Relaxed structures: F-43m AlP(111)A on P63/m Si3N4(0001)

4 cells of AlP(111)A on 1 of Si3N4(0001), with [1-10] along [11-20]; the film is strained by −1.7% and −1.7% in the plane and +0.9% along its normal. The learned potential PET-MAD placed the film on the substrate, for up to three pairs of terminations. DFT then relaxed up to 6 Å on each side of the interface, with the rest of the substrate held and the rest of the film rigid, and the same atoms of each slab alone.

The strained slab of F-43m AlP(111)A alone (28 Al and 28 P atoms), relaxed in r2SCAN+rVV10:
56
Lattice="7.5971 0 0 -3.7985 6.5793 0 0 0 33.6" pbc="T T F"
Al 1.76 1.018 6.732
Al 5.844 1.019 6.732
Al 3.802 4.556 6.732
P 0.003 2.455 6.791
P -1.672 5.358 6.791
P 1.679 5.359 6.79
P 3.801 2.198 6.856
Al 0.003 2.209 9.165
Al -1.886 5.481 9.165
Al 1.892 5.481 9.165
Al 3.802 2.198 9.276
P 0.003 0.004 10.03
P -1.886 3.3 10.045
P 1.892 3.3 10.045
P 0.003 6.572 10.045
Al 0 0.004 12.405
Al 3.799 0.004 12.405
Al -1.899 3.293 12.405
Al 1.9 3.293 12.405
P 1.899 1.1 13.224
P 5.698 1.1 13.224
P 0 4.39 13.224
P 3.799 4.39 13.224
Al 1.899 1.1 15.589
Al 5.698 1.1 15.589
Al 0 4.39 15.589
Al 3.799 4.39 15.589
P 0 2.196 16.407
P 3.799 2.196 16.407
P -1.899 5.486 16.407
P 1.899 5.486 16.407
Al 0 2.197 18.773
Al 3.799 2.197 18.773
Al -1.899 5.486 18.773
Al 1.9 5.486 18.773
P 0 0.003 19.591
P 3.799 0.003 19.591
P -1.899 3.293 19.591
P 1.899 3.293 19.591
Al 0 0.004 21.956
Al 3.799 0.004 21.956
Al -1.899 3.293 21.956
Al 1.9 3.293 21.956
P 1.895 1.104 22.714
P 5.703 1.103 22.715
P 0.001 4.385 22.713
P 3.797 4.391 22.924
Al 1.751 1.192 25.049
Al 5.835 1.189 25.049
Al -0.007 4.234 25.05
Al 3.793 4.402 25.389
P 3.796 2.111 25.948
P -1.821 5.545 25.951
P 1.807 5.542 25.952
P -0.008 2.205 26.131
Al 3.792 0.015 26.865

The interface (28 Al, 52 N, 28 P and 39 Si atoms), relaxed in r2SCAN+rVV10:
147
Lattice="7.5971 0 0 -3.7985 6.5793 0 0 0 53.76" pbc="T T F"
N -0.004 4.39 6.867
N 5.223 0.261 7.06
N 1.411 1.934 7.066
N 4.756 4.396 7.063
Si 0.042 2.711 7.333
Si -1.481 5.187 7.335
Si 1.431 5.266 7.33
Si 5.189 1.179 8.464
Si 2.226 1.498 8.466
N 3.799 2.194 8.522
Si 3.978 3.906 8.467
N -1.04 2.274 8.562
N 2.345 4.546 8.564
N -1.315 6.343 8.565
N 5.251 0.237 9.985
N 1.377 1.915 9.985
Si -0.185 2.654 10.037
N -0.002 4.386 9.983
N 4.764 4.431 9.986
Si 1.59 5.095 10.039
Si -1.41 5.412 10.039
Si 5.178 1.157 11.448
Si 2.211 1.518 11.448
Si 4.006 3.905 11.448
N -1.023 2.185 11.462
N 3.799 2.193 11.452
N 2.416 4.599 11.462
N -1.394 6.373 11.463
N 5.205 0.201 12.904
N 1.37 1.972 12.904
Si -0.215 2.672 12.904
N 0 4.386 12.904
N 4.821 4.407 12.904
Si 1.592 5.057 12.904
Si -1.377 5.43 12.904
Si 5.176 1.149 14.355
Si 2.206 1.522 14.355
N -1.022 2.172 14.355
N 3.799 2.193 14.355
Si 4.014 3.907 14.355
N 2.428 4.608 14.355
N -1.406 6.378 14.355
N 5.205 0.201 15.807
N 1.37 1.972 15.807
Si -0.215 2.672 15.807
N 0 4.386 15.807
N 4.821 4.407 15.807
Si 1.592 5.057 15.807
Si -1.377 5.43 15.807
Si 5.176 1.149 17.258
Si 2.206 1.522 17.258
N -1.022 2.172 17.258
N 3.799 2.193 17.258
Si 4.014 3.907 17.258
N 2.428 4.608 17.258
N -1.406 6.378 17.258
N 5.205 0.201 18.709
N 1.37 1.972 18.709
Si -0.215 2.672 18.709
N 0 4.386 18.709
N 4.821 4.407 18.709
Si 1.592 5.057 18.709
Si -1.377 5.43 18.709
Si 4.001 3.902 20.139
N 2.42 4.612 20.148
Si 5.178 1.151 20.186
Si 2.206 1.502 20.174
N -1.015 2.171 20.16
N 3.792 2.187 20.166
N -1.393 6.361 20.169
N 1.375 1.918 21.648
Si -0.186 2.668 21.586
N 0.019 4.379 21.636
N 4.817 4.38 21.57
Si 1.595 5.094 21.594
Si -1.382 5.397 21.622
N 5.262 0.237 21.67
Si 4.002 3.856 23
N 2.402 4.578 22.993
Si 2.223 1.434 23.122
N 3.811 2.133 23.114
N -1.02 2.292 23.076
N -1.337 6.31 23.07
Si 5.237 1.147 23.195
Si 0.031 2.8 24.311
N 4.791 4.418 24.4
N 1.319 1.804 24.576
Si 1.847 5.1 24.57
N 5.457 0.248 24.67
Si -1.532 5.567 24.661
N 0.092 4.408 24.939
P 3.505 3.89 25.502
Al 1.909 0.933 26.333
Al 5.621 0.82 26.561
Al 0.077 4.361 27.015
P 5.802 3.08 27.613
Al 3.859 4.421 27.604
P 3.747 0.016 27.652
P 0.04 0.152 27.654
P 1.888 3.087 27.747
Al 0.059 0.04 30.018
Al -1.812 3.187 30.01
Al 0.053 6.56 30.02
Al 1.92 3.233 30.069
P -1.856 5.423 30.802
P 1.967 5.459 30.833
P 0.053 2.165 30.931
P 3.852 2.163 30.862
Al 0.054 2.143 33.227
Al 3.853 2.143 33.227
Al -1.845 5.433 33.227
Al 1.953 5.433 33.227
P 1.953 1.046 34.046
P 5.752 1.046 34.046
P 0.054 4.336 34.046
P 3.853 4.336 34.046
Al 1.953 1.046 36.411
Al 5.752 1.046 36.411
Al 0.054 4.336 36.411
Al 3.853 4.336 36.411
P -1.845 3.239 37.229
P 1.953 3.239 37.229
P -3.744 6.529 37.229
P 0.054 6.529 37.229
Al -1.845 3.239 39.594
Al 1.953 3.239 39.594
Al -3.744 6.529 39.594
Al 0.054 6.529 39.594
P 0.054 2.143 40.413
P 3.853 2.143 40.413
P -1.845 5.432 40.413
P 1.953 5.432 40.413
Al 0.028 2.132 42.78
Al 3.859 2.134 42.781
Al -1.855 5.431 42.779
Al 1.943 5.448 42.781
P 5.741 1.044 43.575
P 1.943 1.069 43.598
P 0.065 4.322 43.6
P 3.822 4.324 43.6
Al 1.939 0.604 45.918
Al 5.735 1.044 45.948
Al -0.338 4.547 45.919
Al 4.22 4.554 45.922
P 5.737 3.184 46.948
P 0.085 6.548 46.945
P 3.793 6.552 46.944

The strained slab of F-43m AlP(111)A alone (28 Al and 28 P atoms), relaxed in r2SCAN+rVV10:
56
Lattice="7.5971 0 0 -3.7985 6.5793 0 0 0 35.84" pbc="T T F"
P -1.831 5.361 7.025
Al 1.968 0.701 8.534
Al -0.168 4.401 8.534
Al 4.104 4.401 8.534
P 1.968 3.167 8.981
Al 5.767 0.975 9.424
P -1.831 3.201 9.684
P -3.701 6.441 9.684
P 0.041 6.441 9.683
Al 1.969 3.167 11.578
Al 5.768 3.148 12.02
Al 0.086 6.465 12.019
Al 3.852 6.465 12.019
P 0.138 2.109 12.714
P 3.8 2.109 12.714
P 1.969 5.281 12.714
P -1.829 5.36 12.768
Al 0.071 2.068 15.094
Al 3.87 2.068 15.094
Al -1.828 5.358 15.094
Al 1.97 5.358 15.094
P 1.971 0.971 15.912
P 5.769 0.971 15.912
P 0.071 4.261 15.912
P 3.87 4.261 15.912
Al 1.97 0.972 18.278
Al 5.769 0.972 18.278
Al 0.071 4.261 18.278
Al 3.87 4.261 18.278
P 1.97 3.164 19.096
P 5.769 3.164 19.096
P 0.071 6.454 19.096
P 3.87 6.454 19.096
Al 1.97 3.165 21.461
Al 5.769 3.165 21.461
Al 0.071 6.454 21.461
Al 3.87 6.454 21.461
P 0.071 2.068 22.28
P 3.87 2.068 22.28
P -1.828 5.358 22.28
P 1.971 5.358 22.28
Al 0.045 2.058 24.647
Al 3.876 2.059 24.648
Al -1.838 5.356 24.646
Al 1.96 5.373 24.648
P 5.758 0.969 25.442
P 1.96 0.995 25.465
P 0.082 4.247 25.467
P 3.839 4.249 25.467
Al 1.956 0.529 27.785
Al 5.752 0.969 27.815
Al -0.321 4.473 27.786
Al 4.237 4.479 27.789
P 5.754 3.109 28.815
P 0.102 6.473 28.812
P 3.81 6.477 28.811
